Relaxed structures: Fm-3m ZrO2(110) on Fm-3m KI(110)

2 cells of ZrO2(110) on 1 of KI(110), with [001] along [1-10]; the film is strained by −2.4% and −2.4% in the plane and +2.1% along its normal. The learned potential PET-MAD placed the film on the substrate, for up to three pairs of terminations. DFT then relaxed up to 6 Å on each side of the interface, with the rest of the substrate held and the rest of the film rigid, and the same atoms of each slab alone.

The interface (8 I, 8 K, 44 O and 22 Zr atoms), relaxed in r2SCAN+rVV10:
82
Lattice="4.9589 0 0 0 7.0129 0 0 0 51.84" pbc="T T F"
I 2.484 0 6.55
K 2.48 3.503 6.663
K 0.004 0.001 8.972
I 0 3.508 9.014
I 2.479 0 11.49
K 2.479 3.506 11.49
K 0 0 13.969
I 0 3.506 13.969
I 2.479 0 16.449
K 2.479 3.506 16.449
K 0 0 18.928
I 0 3.506 18.928
I 2.48 0.015 21.335
K 2.478 3.479 21.352
I 4.952 3.783 23.95
K 2.457 6.145 24.568
O 1.217 2.196 26.926
O 3.723 2.214 26.911
O 1.221 5.796 26.878
O 3.735 5.773 26.85
Zr 4.907 3.962 27.046
Zr 4.917 0.508 27.193
Zr 2.439 2.252 28.625
Zr 2.436 5.734 28.596
O 1.147 4 28.724
O 3.654 4.005 28.728
O 1.161 0.48 28.81
O 3.646 0.474 28.793
O 3.812 2.243 30.602
O 1.364 2.254 30.588
Zr 0.026 3.996 30.647
O 1.37 5.73 30.583
O 3.816 5.741 30.618
Zr 0.019 0.481 30.667
O 1.235 0.485 32.434
O 3.744 0.486 32.434
Zr 2.489 2.239 32.434
O 1.235 3.992 32.434
O 3.744 3.992 32.434
Zr 2.489 5.745 32.434
Zr 0.009 0.486 34.269
O 1.264 2.239 34.269
O 3.714 2.239 34.268
Zr 0.009 3.992 34.269
O 1.264 5.745 34.269
O 3.714 5.745 34.268
O 1.235 0.485 36.102
O 3.744 0.486 36.103
Zr 2.489 2.239 36.103
O 1.235 3.992 36.102
O 3.744 3.992 36.103
Zr 2.489 5.745 36.103
Zr 0.009 0.486 37.937
O 1.264 2.239 37.937
O 3.714 2.239 37.937
Zr 0.009 3.992 37.937
O 1.264 5.745 37.937
O 3.714 5.745 37.937
O 1.235 0.485 39.771
O 3.744 0.486 39.772
Zr 2.489 2.239 39.772
O 1.235 3.992 39.771
O 3.744 3.992 39.772
Zr 2.489 5.745 39.772
Zr 0.011 0.486 41.528
Zr 0.011 3.992 41.528
O 1.278 2.239 41.598
O 3.733 2.239 41.594
O 1.278 5.745 41.598
O 3.733 5.745 41.594
O 1.224 0.485 43.422
O 3.719 0.485 43.426
O 1.224 3.992 43.422
O 3.719 3.992 43.426
Zr 2.478 2.238 43.598
Zr 2.478 5.744 43.598
Zr 0 0.483 45.044
Zr 0 3.99 45.044
O 1.226 2.236 45.303
O 3.753 2.236 45.312
O 1.226 5.743 45.303
O 3.753 5.742 45.312

The slab of Fm-3m KI(110) alone (8 I and 8 K atoms), relaxed in r2SCAN+rVV10:
16
Lattice="4.9589 0 0 0 7.0129 0 0 0 30.72" pbc="T T F"
I 2.484 0 6.7
K 2.48 3.503 6.812
K 0.004 0.001 9.121
I 0 3.508 9.163
I 2.479 0 11.639
K 2.479 3.506 11.639
K 0 0 14.119
I 0 3.506 14.119
I 2.479 0 16.598
K 2.479 3.506 16.598
K 0 0 19.078
I 0 3.506 19.078
I 2.484 0.007 21.546
K 2.472 3.51 21.606
K 0.011 7.011 23.904
I 4.952 3.512 24.02

The strained slab of Fm-3m ZrO2(110) alone (44 O and 22 Zr atoms), relaxed in r2SCAN+rVV10:
66
Lattice="4.9589 0 0 0 7.0129 0 0 0 32" pbc="T T F"
O 1.185 2.233 6.808
O 3.708 2.233 6.777
O 1.185 5.739 6.807
O 3.708 5.739 6.777
Zr 4.881 0.48 7.046
Zr 4.881 3.986 7.046
Zr 2.41 2.233 8.489
Zr 2.41 5.739 8.489
O 1.124 0.479 8.673
O 3.621 0.479 8.667
O 1.124 3.986 8.673
O 3.621 3.986 8.667
O 1.386 2.233 10.49
O 3.834 2.233 10.526
O 1.386 5.739 10.49
O 3.834 5.739 10.525
Zr 0.022 0.479 10.574
Zr 0.021 3.986 10.574
O 1.231 0.479 12.342
O 3.74 0.48 12.343
Zr 2.486 2.233 12.343
O 1.231 3.986 12.342
O 3.74 3.986 12.343
Zr 2.486 5.739 12.343
Zr 0.006 0.48 14.177
O 1.261 2.233 14.177
O 3.711 2.233 14.177
Zr 0.006 3.986 14.177
O 1.261 5.74 14.177
O 3.711 5.739 14.177
O 1.231 0.479 16.011
O 3.74 0.48 16.012
Zr 2.486 2.233 16.012
O 1.231 3.986 16.011
O 3.74 3.986 16.012
Zr 2.486 5.739 16.012
Zr 0.006 0.48 17.846
O 1.261 2.233 17.846
O 3.711 2.233 17.845
Zr 0.006 3.986 17.846
O 1.261 5.74 17.846
O 3.711 5.739 17.845
O 1.231 0.479 19.68
O 3.74 0.48 19.68
Zr 2.486 2.233 19.68
O 1.231 3.986 19.68
O 3.74 3.986 19.68
Zr 2.486 5.739 19.68
Zr 0.008 0.48 21.436
Zr 0.008 3.986 21.436
O 1.275 2.233 21.507
O 3.73 2.233 21.502
O 1.275 5.739 21.507
O 3.73 5.739 21.502
O 1.221 0.479 23.33
O 3.716 0.479 23.334
O 1.221 3.986 23.33
O 3.716 3.986 23.334
Zr 2.475 2.232 23.506
Zr 2.475 5.738 23.506
Zr 4.955 0.477 24.952
Zr 4.955 3.984 24.952
O 1.223 2.231 25.212
O 3.749 2.23 25.221
O 1.223 5.737 25.212
O 3.749 5.736 25.221
